Relaxed crystal structures

In2GeS4 (C2/m), relaxed in r2SCANh:
{"group": "C2/m", "cell": {"a": 13.712, "b": 3.844, "c": 6.493, "beta": 114.47}, "sites": [["In", "4i", 0.2742, 0, 0.2866], ["Ge", "2a", 0, 0, 0], ["S", "4i", 0.1269, 0, 0.4481], ["S", "4i", 0.3609, 0, 0.0068]]}

PdIn16Ge7S32 (C2/m), relaxed in r2SCANh:
{"group": "C2/m", "cell": {"a": 12.976, "b": 15.498, "c": 13.556, "beta": 112.25}, "sites": [["Pd", "2a", 0, 0, 0], ["Ge", "2b", 0, 0.5, 0], ["Ge", "4g", 0, 0.231, 0], ["Ge", "4h", 0, 0.1279, 0.5], ["Ge", "4h", 0, 0.3859, 0.5], ["In", "4i", 0.1545, 0, 0.2756], ["In", "4i", 0.645, 0, 0.2739], ["In", "8j", 0.1552, 0.2558, 0.2811], ["In", "8j", 0.1387, 0.1219, 0.7797], ["In", "8j", 0.1424, 0.3721, 0.7774], ["S", "4i", 0.2401, 0, 0.1346], ["S", "4i", 0.7265, 0, 0.1238], ["S", "8j", 0.2269, 0.2505, 0.1277], ["S", "8j", 0.2196, 0.1215, 0.6247], ["S", "8j", 0.2209, 0.3736, 0.627], ["S", "4i", 0.0029, 0, 0.3489], ["S", "4i", 0.5148, 0, 0.3801], ["S", "8j", 0.0017, 0.2388, 0.3493], ["S", "8j", 0.0046, 0.1122, 0.8804], ["S", "8j", -0.0087, 0.3788, 0.8487]]}

PtIn14Ge6S28 (P-1), relaxed in r2SCANh:
{"group": "P-1", "cell": {"a": 10.37, "b": 11.21, "c": 11.957, "alpha": 95.94, "beta": 113.05, "gamma": 111.86}, "sites": [["Pt", "1a", 0, 0, 0], ["Ge", "2i", 0.712, 0.8518, 0.1071], ["Ge", "2i", 0.4128, 0.7204, 0.2824], ["Ge", "2i", 0.1245, 0.5649, 0.401], ["In", "2i", 0.3031, 0.2789, 0.2869], ["In", "2i", 1.0092, 0.1297, 0.4231], ["In", "2i", 0.7234, 0.9883, 0.5554], ["In", "2i", 0.4191, 0.8372, 0.6909], ["In", "2i", 0.1563, 0.7243, 0.8658], ["In", "2i", 0.8611, 0.5689, 0.9909], ["In", "2i", 0.5913, 0.4318, 0.1437], ["S", "2i", 0.2938, 0.0449, 0.2487], ["S", "2i", 0.9839, 0.8957, 0.3656], ["S", "2i", 0.7051, 0.7416, 0.5077], ["S", "2i", 0.4093, 0.5986, 0.6486], ["S", "2i", 0.1159, 0.4622, 0.7909], ["S", "2i", 0.8337, 0.3218, 0.9268], ["S", "2i", 0.5395, 0.183, 0.0777], ["S", "2i", 0.8996, 0.0693, 0.1261], ["S", "2i", 0.6075, 0.9421, 0.3142], ["S", "2i", 0.3125, 0.7893, 0.429], ["S", "2i", 0.1215, 0.7273, 0.6373], ["S", "2i", 0.8396, 0.5713, 0.7582], ["S", "2i", 0.5588, 0.4345, 0.9069], ["S", "2i", 0.1821, 0.2168, 0.0305]]}

HgIn14Ge6S28 (P-1), relaxed in r2SCANh:
{"group": "P-1", "cell": {"a": 10.275, "b": 11.261, "c": 12.442, "alpha": 94.42, "beta": 114.94, "gamma": 113.21}, "sites": [["Hg", "1a", 0, 0, 0], ["Ge", "2i", 0.7421, 0.8695, 0.1561], ["Ge", "2i", 0.4096, 0.7277, 0.2786], ["Ge", "2i", 0.1351, 0.5883, 0.4205], ["In", "2i", 0.3113, 0.2878, 0.3028], ["In", "2i", 1.0144, 0.1451, 0.4302], ["In", "2i", 0.7111, 0.9833, 0.5579], ["In", "2i", 0.4167, 0.8333, 0.7069], ["In", "2i", 0.1466, 0.7065, 0.864], ["In", "2i", 0.8548, 0.5726, 0.9927], ["In", "2i", 0.5742, 0.4168, 0.1285], ["S", "2i", 0.284, 0.0564, 0.2427], ["S", "2i", 0.9814, 0.9023, 0.3684], ["S", "2i", 0.686, 0.7383, 0.4986], ["S", "2i", 0.4033, 0.5985, 0.6576], ["S", "2i", 0.1144, 0.4665, 0.7915], ["S", "2i", 0.8359, 0.32, 0.9304], ["S", "2i", 0.5547, 0.1821, 0.0822], ["S", "2i", 0.9163, 0.1036, 0.1899], ["S", "2i", 0.6231, 0.9615, 0.3252], ["S", "2i", 0.3345, 0.8079, 0.4257], ["S", "2i", 0.0928, 0.6881, 0.5769], ["S", "2i", 0.8231, 0.5741, 0.7727], ["S", "2i", 0.5452, 0.4257, 0.9044], ["S", "2i", 0.1801, 0.2089, -0.013]]}

PdIn14Ge6S28 (P-1), relaxed in r2SCANh:
{"group": "P-1", "cell": {"a": 10.247, "b": 11.317, "c": 12.356, "alpha": 94.36, "beta": 115.91, "gamma": 113.78}, "sites": [["Pd", "1a", 0, 0, 0], ["Ge", "2i", 0.7279, 0.8625, 0.1421], ["Ge", "2i", 0.4121, 0.7303, 0.2809], ["Ge", "2i", 0.1418, 0.5921, 0.4312], ["In", "2i", 0.278, 0.2656, 0.2764], ["In", "2i", 0.0013, 0.1369, 0.4222], ["In", "2i", 0.7276, 0.9935, 0.5691], ["In", "2i", 0.4407, 0.848, 0.7247], ["In", "2i", 0.1416, 0.7014, 0.8598], ["In", "2i", 0.8564, 0.5763, 0.9951], ["In", "2i", 0.5733, 0.4166, 0.1293], ["S", "2i", 0.2374, 0.0331, 0.2033], ["S", "2i", 0.9706, 0.891, 0.3671], ["S", "2i", 0.6939, 0.7537, 0.5133], ["S", "2i", 0.4204, 0.6174, 0.664], ["S", "2i", 0.1138, 0.4647, 0.7889], ["S", "2i", 0.8321, 0.3195, 0.929], ["S", "2i", 0.5479, 0.1795, 0.0716], ["S", "2i", 0.9066, 0.1011, 0.1843], ["S", "2i", 0.6184, 0.9621, 0.3185], ["S", "2i", 0.3426, 0.8168, 0.4312], ["S", "2i", 0.0953, 0.688, 0.5837], ["S", "2i", 0.8198, 0.5695, 0.7702], ["S", "2i", 0.5397, 0.4235, 0.9001], ["S", "2i", 0.1782, 0.2074, -0.0083]]}

HgIn16Ge7S32 (C2/m), relaxed in r2SCANh:
{"group": "C2/m", "cell": {"a": 12.964, "b": 15.474, "c": 13.932, "beta": 114.51}, "sites": [["Hg", "2a", 0, 0, 0], ["Ge", "2b", 0, 0.5, 0], ["Ge", "4g", 0, 0.2624, 0], ["Ge", "4h", 0, 0.114, 0.5], ["Ge", "4h", 0, 0.3639, 0.5], ["In", "4i", 0.1421, 0, 0.2787], ["In", "4i", 0.6442, 0, 0.2712], ["In", "8j", 0.1404, 0.2473, 0.2731], ["In", "8j", 0.1485, 0.128, 0.7743], ["In", "8j", 0.1429, 0.3756, 0.7738], ["S", "4i", 0.2177, 0, 0.1275], ["S", "4i", 0.724, 0, 0.1291], ["S", "8j", 0.2234, 0.2488, 0.1286], ["S", "8j", 0.2265, 0.125, 0.6316], ["S", "8j", 0.2249, 0.374, 0.6263], ["S", "4i", 0.0088, 0, 0.3775], ["S", "4i", 0.4941, 0, 0.3389], ["S", "8j", 0.0017, 0.2587, 0.3609], ["S", "8j", 0.0001, 0.1215, 0.8436], ["S", "8j", 0.0086, 0.3709, 0.8722]]}

Au2In22Ge9S44 (P-1), relaxed in r2SCANh:
{"group": "P-1", "cell": {"a": 10.153, "b": 9.126, "c": 20.133, "alpha": 91.39, "beta": 80.37, "gamma": 73.28}, "sites": [["Au", "2i", 0.069, 0.5926, 0.2906], ["Ge", "1a", 0, 0, 0], ["Ge", "2i", 0.7397, 0.7944, 0.0867], ["Ge", "2i", 0.4416, 0.6266, 0.179], ["Ge", "2i", 0.8837, 0.2725, 0.3503], ["Ge", "2i", 0.6104, 0.1188, 0.4466], ["In", "2i", 0.9038, 0.3001, 0.1263], ["In", "2i", 0.621, 0.1176, 0.2131], ["In", "2i", 0.3445, 0.9404, 0.3092], ["In", "2i", 0.0891, 0.7551, 0.4057], ["In", "2i", 0.819, 0.5622, 0.4919], ["In", "2i", 0.5479, 0.3753, 0.5817], ["In", "2i", 0.2851, 0.191, 0.6737], ["In", "2i", 0.9999, 0.0237, 0.767], ["In", "2i", 0.7448, 0.806, 0.8413], ["In", "2i", 0.4603, 0.6633, 0.9438], ["In", "2i", 0.1754, 0.4876, 0.0415], ["S", "2i", 0.0959, 0.0398, 0.1158], ["S", "2i", 0.8151, 0.8512, 0.2046], ["S", "2i", 0.5424, 0.6755, 0.2987], ["S", "2i", 0.283, 0.4882, 0.3923], ["S", "2i", 0.0159, 0.2958, 0.4799], ["S", "2i", 0.7473, 0.1025, 0.5715], ["S", "2i", 0.4752, 0.9194, 0.6588], ["S", "2i", 0.2053, 0.7435, 0.7517], ["S", "2i", 0.9342, 0.5536, 0.84], ["S", "2i", 0.6424, 0.3838, 0.9353], ["S", "2i", 0.3591, 0.2126, 0.0334], ["S", "2i", 0.7487, 0.134, 0.0839], ["S", "2i", 0.4466, 0.9711, 0.1847], ["S", "2i", 0.2082, 0.7442, 0.2463], ["S", "2i", 0.8793, 0.5379, 0.3548], ["S", "2i", 0.6463, 0.3712, 0.4404], ["S", "2i", 0.3941, 0.2214, 0.5328], ["S", "2i", 0.1123, 0.0481, 0.6369], ["S", "2i", 0.8725, 0.842, 0.7133], ["S", "2i", 0.5651, 0.6383, 0.8107], ["S", "2i", 0.2741, 0.4731, 0.9094], ["S", "2i", 0.0277, 0.2875, 0.9827]]}

Au2In22ZrGe8S44 (P-1), no spin, relaxed in r2SCANh:
{"group": "P-1", "cell": {"a": 10.167, "b": 9.202, "c": 20.429, "alpha": 90.15, "beta": 81.38, "gamma": 73.53}, "sites": [["Au", "2i", 0.0791, 0.5952, 0.2887], ["Zr", "1a", 0, 0, 0], ["Ge", "2i", 0.7108, 0.8327, 0.0847], ["Ge", "2i", 0.4392, 0.6573, 0.1716], ["Ge", "2i", 0.8798, 0.2877, 0.3552], ["Ge", "2i", 0.6111, 0.1252, 0.45], ["In", "2i", 0.9228, 0.3068, 0.1202], ["In", "2i", 0.633, 0.1295, 0.2277], ["In", "2i", 0.35, 0.9289, 0.3051], ["In", "2i", 0.0898, 0.7546, 0.406], ["In", "2i", 0.8209, 0.5588, 0.4898], ["In", "2i", 0.5392, 0.3773, 0.5902], ["In", "2i", 0.2771, 0.1856, 0.6724], ["In", "2i", 0.9987, 0.0133, 0.7616], ["In", "2i", 0.7227, 0.8355, 0.8516], ["In", "2i", 0.4469, 0.6693, 0.9425], ["In", "2i", 0.1889, 0.4913, 0.0364], ["S", "2i", 0.083, 0.0362, 0.1135], ["S", "2i", 0.8089, 0.8739, 0.2085], ["S", "2i", 0.5498, 0.6841, 0.2953], ["S", "2i", 0.2816, 0.4936, 0.3956], ["S", "2i", 0.0143, 0.2994, 0.4814], ["S", "2i", 0.7386, 0.1104, 0.5754], ["S", "2i", 0.4766, 0.9248, 0.6589], ["S", "2i", 0.1881, 0.7371, 0.7569], ["S", "2i", 0.9108, 0.5652, 0.8492], ["S", "2i", 0.6312, 0.3873, 0.9357], ["S", "2i", 0.3633, 0.215, 0.026], ["S", "2i", 0.7498, 0.0782, 0.0605], ["S", "2i", 0.4658, 0.9098, 0.1567], ["S", "2i", 0.2087, 0.7505, 0.2409], ["S", "2i", 0.8854, 0.5506, 0.3521], ["S", "2i", 0.6529, 0.366, 0.4275], ["S", "2i", 0.3952, 0.2385, 0.5332], ["S", "2i", 0.1068, 0.0485, 0.6345], ["S", "2i", 0.8322, 0.8588, 0.7305], ["S", "2i", 0.5497, 0.6923, 0.8199], ["S", "2i", 0.2831, 0.5094, 0.9113], ["S", "2i", 0.0114, 0.2751, 0.9846]]}

NiIn14Ge6S28 (P-1), relaxed in r2SCANh:
{"group": "P-1", "cell": {"a": 10.113, "b": 11.127, "c": 12.438, "alpha": 96.29, "beta": 115.06, "gamma": 112.5}, "sites": [["Ni", "1a", 0, 0, 0], ["Ge", "2i", 0.7123, 0.8573, 0.1173], ["Ge", "2i", 0.4404, 0.7221, 0.2593], ["Ge", "2i", 0.1564, 0.5773, 0.4228], ["In", "2i", 0.2748, 0.2694, 0.2781], ["In", "2i", -0.0179, 0.1139, 0.4126], ["In", "2i", 0.726, 0.996, 0.5867], ["In", "2i", 0.4285, 0.8519, 0.7091], ["In", "2i", 0.1349, 0.7059, 0.8475], ["In", "2i", 0.8628, 0.5721, 1.0062], ["In", "2i", 0.5976, 0.4364, 0.1722], ["S", "2i", 0.2549, 0.0258, 0.2089], ["S", "2i", 0.98, 0.8832, 0.3702], ["S", "2i", 0.7085, 0.7635, 0.517], ["S", "2i", 0.4113, 0.6048, 0.6371], ["S", "2i", 0.1113, 0.4494, 0.7854], ["S", "2i", 0.8298, 0.3268, 0.9398], ["S", "2i", 0.5442, 0.1949, 0.0809], ["S", "2i", 0.9055, 0.0798, 0.1353], ["S", "2i", 0.6265, 0.9423, 0.2618], ["S", "2i", 0.3683, 0.8325, 0.4757], ["S", "2i", 0.1028, 0.7056, 0.6265], ["S", "2i", 0.8097, 0.5419, 0.734], ["S", "2i", 0.5329, 0.4172, 0.8916], ["S", "2i", 0.1892, 0.2336, 0.0427]]}

PdIn14Ge6S28 (P-1), relaxed in r2SCANh:
{"group": "P-1", "cell": {"a": 10.233, "b": 11.112, "c": 12.144, "alpha": 96.52, "beta": 113.53, "gamma": 111.93}, "sites": [["Pd", "1a", 0, 0, 0], ["Ge", "2i", 0.7162, 0.8519, 0.1086], ["Ge", "2i", 0.4308, 0.7157, 0.2707], ["Ge", "2i", 0.1449, 0.5772, 0.4098], ["In", "2i", 0.2973, 0.2757, 0.2893], ["In", "2i", 0.0028, 0.1267, 0.4244], ["In", "2i", 0.7106, 0.9829, 0.5518], ["In", "2i", 0.4228, 0.8451, 0.695], ["In", "2i", 0.1489, 0.7167, 0.8586], ["In", "2i", 0.8617, 0.5702, 0.9954], ["In", "2i", 0.5982, 0.436, 0.1615], ["S", "2i", 0.283, 0.0402, 0.2421], ["S", "2i", 0.9878, 0.8945, 0.3668], ["S", "2i", 0.7014, 0.7423, 0.5036], ["S", "2i", 0.4056, 0.5983, 0.6385], ["S", "2i", 0.1129, 0.455, 0.789], ["S", "2i", 0.8305, 0.3223, 0.9317], ["S", "2i", 0.5409, 0.1882, 0.0811], ["S", "2i", 0.9047, 0.0743, 0.1309], ["S", "2i", 0.6232, 0.942, 0.3043], ["S", "2i", 0.3436, 0.809, 0.4464], ["S", "2i", 0.1133, 0.7168, 0.6316], ["S", "2i", 0.8283, 0.5627, 0.7524], ["S", "2i", 0.5455, 0.4264, 0.8998], ["S", "2i", 0.187, 0.2227, 0.0338]]}

PdIn14Ge6S28 (P-1), relaxed in r2SCANh:
{"group": "P-1", "cell": {"a": 9.967, "b": 11.578, "c": 12.087, "alpha": 96.31, "beta": 114.68, "gamma": 112.27}, "sites": [["Pd", "1a", 0, 0, 0], ["Ge", "2i", 0.6934, 0.8455, 0.1261], ["Ge", "2i", 0.4658, 0.7337, 0.2938], ["Ge", "2i", 0.1702, 0.581, 0.4314], ["In", "2i", 0.2699, 0.2707, 0.2733], ["In", "2i", -0.0234, 0.1093, 0.4118], ["In", "2i", 0.7194, 0.9938, 0.5927], ["In", "2i", 0.4183, 0.846, 0.7173], ["In", "2i", 0.1215, 0.6963, 0.849], ["In", "2i", 0.8362, 0.537, 0.9856], ["In", "2i", 0.5742, 0.4246, 0.1539], ["S", "2i", 0.2539, 0.0365, 0.1945], ["S", "2i", 0.9857, 0.8899, 0.3655], ["S", "2i", 0.705, 0.7688, 0.5097], ["S", "2i", 0.4094, 0.6132, 0.6373], ["S", "2i", 0.1324, 0.4687, 0.7973], ["S", "2i", 0.8506, 0.3239, 0.9362], ["S", "2i", 0.5575, 0.1867, 0.0715], ["S", "2i", 0.9509, 0.1093, 0.1479], ["S", "2i", 0.6393, 0.9541, 0.2839], ["S", "2i", 0.3755, 0.8386, 0.4818], ["S", "2i", 0.0863, 0.7038, 0.6237], ["S", "2i", 0.776, 0.5234, 0.7175], ["S", "2i", 0.4818, 0.3721, 0.8622], ["S", "2i", 0.2571, 0.2928, 0.052]]}

In14Ge6TeS28 (P-1), relaxed in r2SCAN:
{"group": "P-1", "cell": {"a": 10.205, "b": 11.783, "c": 11.785, "alpha": 94.88, "beta": 114, "gamma": 112.16}, "sites": [["Te", "1a", 0, 0, 0], ["Ge", "2i", 0.72, 0.8466, 0.1521], ["Ge", "2i", 0.4529, 0.7095, 0.297], ["Ge", "2i", 0.1558, 0.5623, 0.4305], ["In", "2i", 0.2931, 0.2844, 0.2793], ["In", "2i", 0.991, 0.126, 0.4155], ["In", "2i", 0.7005, 0.9819, 0.5592], ["In", "2i", 0.4187, 0.8429, 0.7052], ["In", "2i", 0.1426, 0.6968, 0.8452], ["In", "2i", 0.8474, 0.5418, 0.9773], ["In", "2i", 0.5789, 0.4237, 0.1431], ["S", "2i", 0.2735, 0.0498, 0.2161], ["S", "2i", 0.9887, 0.9009, 0.3623], ["S", "2i", 0.6947, 0.7575, 0.5035], ["S", "2i", 0.3953, 0.6069, 0.6362], ["S", "2i", 0.1327, 0.4695, 0.8021], ["S", "2i", 0.8546, 0.3256, 0.9416], ["S", "2i", 0.5621, 0.1888, 0.0817], ["S", "2i", 0.9787, 0.1445, 0.1769], ["S", "2i", 0.6758, 0.9808, 0.312], ["S", "2i", 0.3742, 0.8362, 0.4717], ["S", "2i", 0.042, 0.6678, 0.5971], ["S", "2i", 0.7355, 0.5029, 0.7094], ["S", "2i", 0.4588, 0.3622, 0.8514], ["S", "2i", 0.2766, 0.3085, 0.0528]]}

In14Ge6SeS28 (P-1), relaxed in r2SCAN:
{"group": "P-1", "cell": {"a": 10.195, "b": 11.745, "c": 11.72, "alpha": 95.55, "beta": 114.17, "gamma": 112.08}, "sites": [["Se", "1a", 0, 0, 0], ["Ge", "2i", 0.7175, 0.845, 0.1473], ["Ge", "2i", 0.4518, 0.71, 0.2983], ["Ge", "2i", 0.158, 0.5614, 0.4307], ["In", "2i", 0.2852, 0.2778, 0.2733], ["In", "2i", 0.9896, 0.1238, 0.4138], ["In", "2i", 0.7043, 0.9856, 0.5627], ["In", "2i", 0.4287, 0.8485, 0.7118], ["In", "2i", 0.1448, 0.7018, 0.8495], ["In", "2i", 0.8488, 0.5429, 0.9808], ["In", "2i", 0.5755, 0.4214, 0.1384], ["S", "2i", 0.2609, 0.0421, 0.2062], ["S", "2i", 0.9869, 0.8977, 0.361], ["S", "2i", 0.6966, 0.7586, 0.5057], ["S", "2i", 0.4009, 0.6117, 0.6408], ["S", "2i", 0.1325, 0.4718, 0.7997], ["S", "2i", 0.8517, 0.3241, 0.9372], ["S", "2i", 0.558, 0.1833, 0.0756], ["S", "2i", 0.971, 0.1343, 0.1669], ["S", "2i", 0.6724, 0.9799, 0.3115], ["S", "2i", 0.3791, 0.8362, 0.4732], ["S", "2i", 0.0401, 0.6695, 0.6003], ["S", "2i", 0.7369, 0.5051, 0.7103], ["S", "2i", 0.4624, 0.3655, 0.856], ["S", "2i", 0.2696, 0.3031, 0.0472]]}

PdIn14Ge6S28 (P-1), relaxed in r2SCANh:
{"group": "P-1", "cell": {"a": 10.137, "b": 10.964, "c": 12.58, "alpha": 96.81, "beta": 113.83, "gamma": 111.79}, "sites": [["Pd", "1a", 0, 0, 0], ["Ge", "2i", 0.7034, 0.849, 0.1093], ["Ge", "2i", 0.4358, 0.7212, 0.2533], ["Ge", "2i", 0.1488, 0.5794, 0.4152], ["In", "2i", 0.2898, 0.2749, 0.2867], ["In", "2i", -0.0115, 0.1159, 0.4168], ["In", "2i", 0.7226, 0.9944, 0.5829], ["In", "2i", 0.4193, 0.85, 0.7014], ["In", "2i", 0.1379, 0.7112, 0.8528], ["In", "2i", 0.8652, 0.5757, 1.0066], ["In", "2i", 0.6058, 0.4415, 0.1802], ["S", "2i", 0.2795, 0.0317, 0.2257], ["S", "2i", 0.9846, 0.8841, 0.3724], ["S", "2i", 0.7079, 0.7602, 0.5146], ["S", "2i", 0.4033, 0.5976, 0.6317], ["S", "2i", 0.1111, 0.4482, 0.7877], ["S", "2i", 0.831, 0.3268, 0.9399], ["S", "2i", 0.5456, 0.1975, 0.0832], ["S", "2i", 0.9036, 0.0706, 0.1304], ["S", "2i", 0.6258, 0.9359, 0.2565], ["S", "2i", 0.3614, 0.8269, 0.4712], ["S", "2i", 0.1098, 0.7133, 0.6358], ["S", "2i", 0.8174, 0.546, 0.7365], ["S", "2i", 0.542, 0.4261, 0.8952], ["S", "2i", 0.1901, 0.2312, 0.0524]]}

PdIn14Ge6S28 (P1), relaxed in r2SCANh:
{"group": "P1", "cell": {"a": 10.345, "b": 11.266, "c": 12.012, "alpha": 94.37, "beta": 114.03, "gamma": 111.69}, "sites": [["In", "1a", 0, 0, 0], ["Pd", "1a", 0.2364, 0.2351, 0.2712], ["In", "1a", 0.6949, 0.7125, 0.7339], ["Ge", "1a", 0.703, 0.837, 0.1244], ["Ge", "1a", 0.3032, 0.1356, 0.8744], ["Ge", "1a", 0.46, 0.7157, 0.3147], ["Ge", "1a", 0.5939, 0.2779, 0.7396], ["Ge", "1a", 0.1057, 0.5119, 0.4111], ["Ge", "1a", 0.8285, 0.3922, 0.549], ["In", "1a", -0.0135, 0.1039, 0.4173], ["In", "1a", 0.9916, 0.8635, 0.5972], ["In", "1a", 0.7095, 0.988, 0.5769], ["In", "1a", 0.2757, 0.0057, 0.4573], ["In", "1a", 0.4126, 0.8337, 0.717], ["In", "1a", 0.5237, 0.1202, 0.2764], ["In", "1a", 0.1235, 0.685, 0.8574], ["In", "1a", 0.8403, 0.2707, 0.1418], ["In", "1a", 0.859, 0.5588, 1.0018], ["In", "1a", 0.1604, 0.4433, 0.0381], ["In", "1a", 0.5937, 0.422, 0.1685], ["In", "1a", 0.4035, 0.5611, 0.8636], ["S", "1a", 0.2474, 0.0283, 0.2357], ["S", "1a", 0.7387, 0.9509, 0.7937], ["S", "1a", 0.9856, 0.875, 0.3848], ["S", "1a", 0.0038, 0.0919, 0.6359], ["S", "1a", 0.6961, 0.7421, 0.5211], ["S", "1a", 0.2755, 0.2287, 0.4779], ["S", "1a", 0.4096, 0.5979, 0.6633], ["S", "1a", 0.5912, 0.3588, 0.3659], ["S", "1a", 0.1271, 0.451, 0.818], ["S", "1a", 0.8828, 0.5181, 0.2216], ["S", "1a", 0.834, 0.3166, 0.9365], ["S", "1a", 0.1575, 0.669, 0.0793], ["S", "1a", 0.5422, 0.1748, 0.0815], ["S", "1a", 0.4545, 0.7993, 0.9388], ["S", "1a", 0.8742, 0.0599, 0.1509], ["S", "1a", 0.1181, 0.919, 0.8706], ["S", "1a", 0.635, 0.9569, 0.33], ["S", "1a", 0.3987, 0.0612, 0.7386], ["S", "1a", 0.3969, 0.8528, 0.5012], ["S", "1a", 0.6607, 0.194, 0.5829], ["S", "1a", 0.1095, 0.7059, 0.6409], ["S", "1a", 0.9101, 0.2954, 0.3999], ["S", "1a", 0.8168, 0.5589, 0.7676], ["S", "1a", 0.1566, 0.4053, 0.2603], ["S", "1a", 0.5516, 0.4323, 0.9381], ["S", "1a", 0.4742, 0.5831, 0.1568], ["S", "1a", 0.205, 0.2369, 0.066], ["S", "1a", 0.8192, 0.7713, 1.0004]]}

HgIn14Ge6S28 (P-1), relaxed in r2SCANh:
{"group": "P-1", "cell": {"a": 10.082, "b": 11.362, "c": 12.192, "alpha": 96.54, "beta": 113.71, "gamma": 111.61}, "sites": [["Hg", "1a", 0, 0, 0], ["Ge", "2i", 0.6845, 0.8475, 0.1386], ["Ge", "2i", 0.4333, 0.7154, 0.3169], ["Ge", "2i", 0.1505, 0.5553, 0.4334], ["In", "2i", 0.2931, 0.2768, 0.2805], ["In", "2i", 0.9872, 0.1173, 0.4206], ["In", "2i", 0.7094, 0.9903, 0.5811], ["In", "2i", 0.4094, 0.838, 0.7092], ["In", "2i", 0.1414, 0.7072, 0.8595], ["In", "2i", 0.8427, 0.5426, -0.0102], ["In", "2i", 0.5691, 0.4205, 0.1317], ["S", "2i", 0.2893, 0.0431, 0.2197], ["S", "2i", 0.9907, 0.8948, 0.3645], ["S", "2i", 0.6921, 0.7578, 0.5072], ["S", "2i", 0.3933, 0.6038, 0.6451], ["S", "2i", 0.1309, 0.4725, 0.7988], ["S", "2i", 0.8542, 0.3243, 0.9366], ["S", "2i", 0.5579, 0.1775, 0.0721], ["S", "2i", 0.9735, 0.1244, 0.1648], ["S", "2i", 0.6638, 0.9724, 0.3069], ["S", "2i", 0.3684, 0.8286, 0.4677], ["S", "2i", 0.0613, 0.6867, 0.6182], ["S", "2i", 0.751, 0.5097, 0.7012], ["S", "2i", 0.4922, 0.3767, 0.8781], ["S", "2i", 0.2582, 0.2898, 0.0564]]}

HgIn14Ge6S28 (P1), relaxed in r2SCANh:
{"group": "P1", "cell": {"a": 10.162, "b": 11.624, "c": 12.145, "alpha": 93.75, "beta": 114.41, "gamma": 113.01}, "sites": [["Hg", "1a", 0.97, 0.1068, 0.924], ["Ge", "1a", 0.6697, 0.819, 0.1055], ["Ge", "1a", 0.3199, 0.152, 0.8685], ["Ge", "1a", 0.4481, 0.7013, 0.3061], ["Ge", "1a", 0.5743, 0.2818, 0.686], ["Ge", "1a", 0.159, 0.5631, 0.4348], ["Ge", "1a", 0.857, 0.4154, 0.5506], ["In", "1a", 0.2729, 0.2703, 0.2812], ["In", "1a", 0.7257, 0.7318, 0.7261], ["In", "1a", 0.9736, 0.1205, 0.4148], ["In", "1a", 0.0239, 0.8925, 0.6047], ["In", "1a", 0.6984, 0.9896, 0.5503], ["In", "1a", 0.2552, 0.0022, 0.4134], ["In", "1a", 0.3946, 0.8408, 0.7014], ["In", "1a", 0.5406, 0.1457, 0.2791], ["In", "1a", 0.1061, 0.6855, 0.8298], ["In", "1a", 0.8602, 0.3054, 0.1513], ["In", "1a", 0.8324, 0.5414, 0.973], ["In", "1a", 0.1549, 0.4666, 0.0139], ["In", "1a", 0.5785, 0.422, 0.1332], ["In", "1a", 0.412, 0.5683, 0.8394], ["S", "1a", 0.2475, 0.038, 0.2119], ["S", "1a", 0.7109, 0.9522, 0.7666], ["S", "1a", 0.9746, 0.8969, 0.3787], ["S", "1a", 0.0072, 0.1084, 0.635], ["S", "1a", 0.6935, 0.7583, 0.5063], ["S", "1a", 0.3114, 0.2348, 0.4974], ["S", "1a", 0.4101, 0.6168, 0.6411], ["S", "1a", 0.5878, 0.3778, 0.3396], ["S", "1a", 0.1211, 0.4624, 0.7931], ["S", "1a", 0.8763, 0.5281, 0.1969], ["S", "1a", 0.854, 0.3227, 0.9433], ["S", "1a", 0.1391, 0.674, 0.0496], ["S", "1a", 0.556, 0.1819, 0.0772], ["S", "1a", 0.4287, 0.799, 0.9166], ["S", "1a", 0.9587, 0.1423, 0.196], ["S", "1a", 0.0346, 0.8738, 0.8239], ["S", "1a", 0.658, 0.9955, 0.3231], ["S", "1a", 0.3559, 0.0468, 0.7175], ["S", "1a", 0.385, 0.8622, 0.4828], ["S", "1a", 0.6705, 0.2061, 0.5562], ["S", "1a", 0.0862, 0.6982, 0.6093], ["S", "1a", 0.9698, 0.3477, 0.4296], ["S", "1a", 0.7689, 0.5288, 0.7374], ["S", "1a", 0.2571, 0.4892, 0.2992], ["S", "1a", 0.4939, 0.3861, 0.8916], ["S", "1a", 0.5026, 0.6112, 0.1414], ["S", "1a", 0.2309, 0.2841, 0.053], ["S", "1a", 0.7299, 0.715, 0.9604]]}

In14CrGe6S28 (P-1), relaxed in r2SCANh:
{"group": "P-1", "cell": {"a": 10.136, "b": 11.104, "c": 12.466, "alpha": 96.33, "beta": 114.61, "gamma": 112.23}, "sites": [["Cr", "1a", 0, 0, 0], ["Ge", "2i", 0.7075, 0.8561, 0.1165], ["Ge", "2i", 0.4386, 0.7218, 0.2577], ["Ge", "2i", 0.1531, 0.5785, 0.4186], ["In", "2i", 0.2836, 0.2734, 0.2822], ["In", "2i", 0.9856, 0.1153, 0.414], ["In", "2i", 0.7241, 0.9945, 0.5838], ["In", "2i", 0.4232, 0.8494, 0.7043], ["In", "2i", 0.1366, 0.7071, 0.8485], ["In", "2i", 0.8617, 0.5703, 0.0046], ["In", "2i", 0.5979, 0.437, 0.1726], ["S", "2i", 0.2675, 0.0303, 0.2177], ["S", "2i", 0.9822, 0.8849, 0.3711], ["S", "2i", 0.7078, 0.7618, 0.5159], ["S", "2i", 0.407, 0.6011, 0.6351], ["S", "2i", 0.1126, 0.4503, 0.7869], ["S", "2i", 0.831, 0.3263, 0.9397], ["S", "2i", 0.5454, 0.1956, 0.0823], ["S", "2i", 0.9024, 0.0774, 0.1355], ["S", "2i", 0.6254, 0.9404, 0.2622], ["S", "2i", 0.3641, 0.8296, 0.4714], ["S", "2i", 0.105, 0.7081, 0.6279], ["S", "2i", 0.8136, 0.5446, 0.7362], ["S", "2i", 0.5344, 0.4179, 0.8929], ["S", "2i", 0.1941, 0.2374, 0.0466]]}
